Relaxed crystal structures

AgF3 (C2/c), relaxed in r2SCAN:
{"group": "I2/a", "cell": {"a": 7.439, "b": 5.533, "c": 5.681, "beta": 99.19}, "sites": [["Ag", "4a", 0, 0, 0], ["F", "4e", 0.25, 0.1422, 0], ["F", "8f", 0.0762, 0.8482, 0.3008]]}

KAg2F7 (C2), relaxed in r2SCAN:
{"group": "C2", "cell": {"a": 11.233, "b": 8.189, "c": 3.753, "beta": 113.83}, "sites": [["K", "2a", 0, 0.506, 0], ["Ag", "4c", 0.1828, 0.9018, 0.1706], ["F", "2a", 0, 0.9817, 0], ["F", "4c", 0.3623, 0.8501, 0.3218], ["F", "4c", 0.2353, 0.0473, 0.6044], ["F", "4c", 0.1299, 0.7482, 0.7483]]}

KAg2F7 (C2), relaxed in BEEF-vdW:
{"group": "C2", "cell": {"a": 11.419, "b": 8.549, "c": 4.166, "beta": 113.99}, "sites": [["K", "2a", 0, 0.506, 0], ["Ag", "4c", 0.1795, 0.9309, 0.1742], ["F", "2a", 0, 1.0264, 0], ["F", "4c", 0.3579, 0.8686, 0.316], ["F", "4c", 0.2387, 0.0752, 0.5683], ["F", "4c", 0.1186, 0.7757, 0.8]]}
